Relaxed point defects in AlLi3Sb2 (Cmce)

Each is one defect in a periodic cell, named by the atoms that it adds and removes. Nearby atoms may have rearranged, and its site needn't be the most stable one. Unless it was free, the lattice is the bulk crystal's, which may come from another functional.

One interstitial H atom (Al4HLi12Sb8, net moment 0.6 μB), relaxed in r2SCAN+rVV10 with the lattice free:
25
Lattice="0.0564 0.0422 -6.4884 -6.4535 -6.5291 0.0987 -6.4559 6.5305 0.0133" pbc="T T T"
Al -11.173 0.022 -6.361
Li -7.995 0.134 -6.411
Li -7.982 -3.112 -6.298
Li -4.685 -2.891 -6.103
Sb -6.467 5.065 -5.037
H -3.365 -1.754 -4.925
Sb -3.219 1.65 -4.862
Sb -9.729 1.578 -4.724
Sb -6.584 -1.453 -4.534
Al -4.116 -0.678 -3.935
Li -4.95 3.337 -3.28
Li -8.128 3.473 -3.314
Li -1.433 0.132 -3.167
Li -11.385 0.026 -3.092
Al -8.208 0.097 -3.065
Li -4.949 -3.359 -3.034
Li -8.054 -3.312 -3.012
Sb -6.602 1.713 -1.738
Sb -3.256 -1.483 -1.55
Sb -9.718 -1.571 -1.503
Sb -6.39 -4.882 -1.258
Li -5.078 0.133 -0.088
Li -4.957 3.214 -0.066
Al -1.692 0.117 0.001
Li -8.181 3.233 0.035
